Relaxed crystal structures

B6C (Cmcm), relaxed in r2SCAN:
{"group": "Cmcm", "cell": {"a": 5.541, "b": 8.759, "c": 8.917}, "sites": [["B", "8f", 0, 0.9492, 0.419], ["B", "8f", 0, 0.7468, 0.4097], ["B", "16h", 0.2604, 0.8512, 0.3495], ["B", "8g", 0.1656, 0.0157, 0.25], ["B", "8g", 0.1731, 0.681, 0.25], ["C", "8f", 0, 0.3302, 0.4351]]}

B6C (C2/m), relaxed in r2SCAN:
{"group": "C2/m", "cell": {"a": 8.756, "b": 5.54, "c": 13.64, "beta": 101.08}, "sites": [["B", "4i", 0.9334, 0, 0.1122], ["B", "4i", 0.1345, 0, 0.1071], ["B", "8j", 0.021, 0.26, 0.0664], ["B", "8j", 0.8326, 0.1691, 0.9995], ["B", "4i", 0.8649, 0, 0.2206], ["B", "4i", 0.9331, 0, 0.446], ["B", "4i", 0.6645, 0, 0.2271], ["B", "4i", 0.7286, 0, 0.4398], ["B", "8j", 0.7814, 0.2603, 0.2671], ["B", "8j", 0.8212, 0.2603, 0.3997], ["B", "8j", 0.9657, 0.1652, 0.3333], ["B", "8j", 0.631, 0.1729, 0.3335], ["C", "4i", 0.5568, 0, 0.1236], ["C", "4i", 0.2431, 0, 0.2104], ["C", "4i", 0.3172, 0, 0.4567]]}

PbB6 (Pm-3m), relaxed in r2SCAN:
{"group": "Pm-3m", "cell": {"a": 4.212}, "sites": [["Pb", "1a", 0, 0, 0], ["B", "6f", 0.2033, 0.5, 0.5]]}

RaB6 (Pm-3m), relaxed in r2SCAN:
{"group": "Pm-3m", "cell": {"a": 4.32}, "sites": [["Ra", "1a", 0, 0, 0], ["B", "6f", 0.2077, 0.5, 0.5]]}
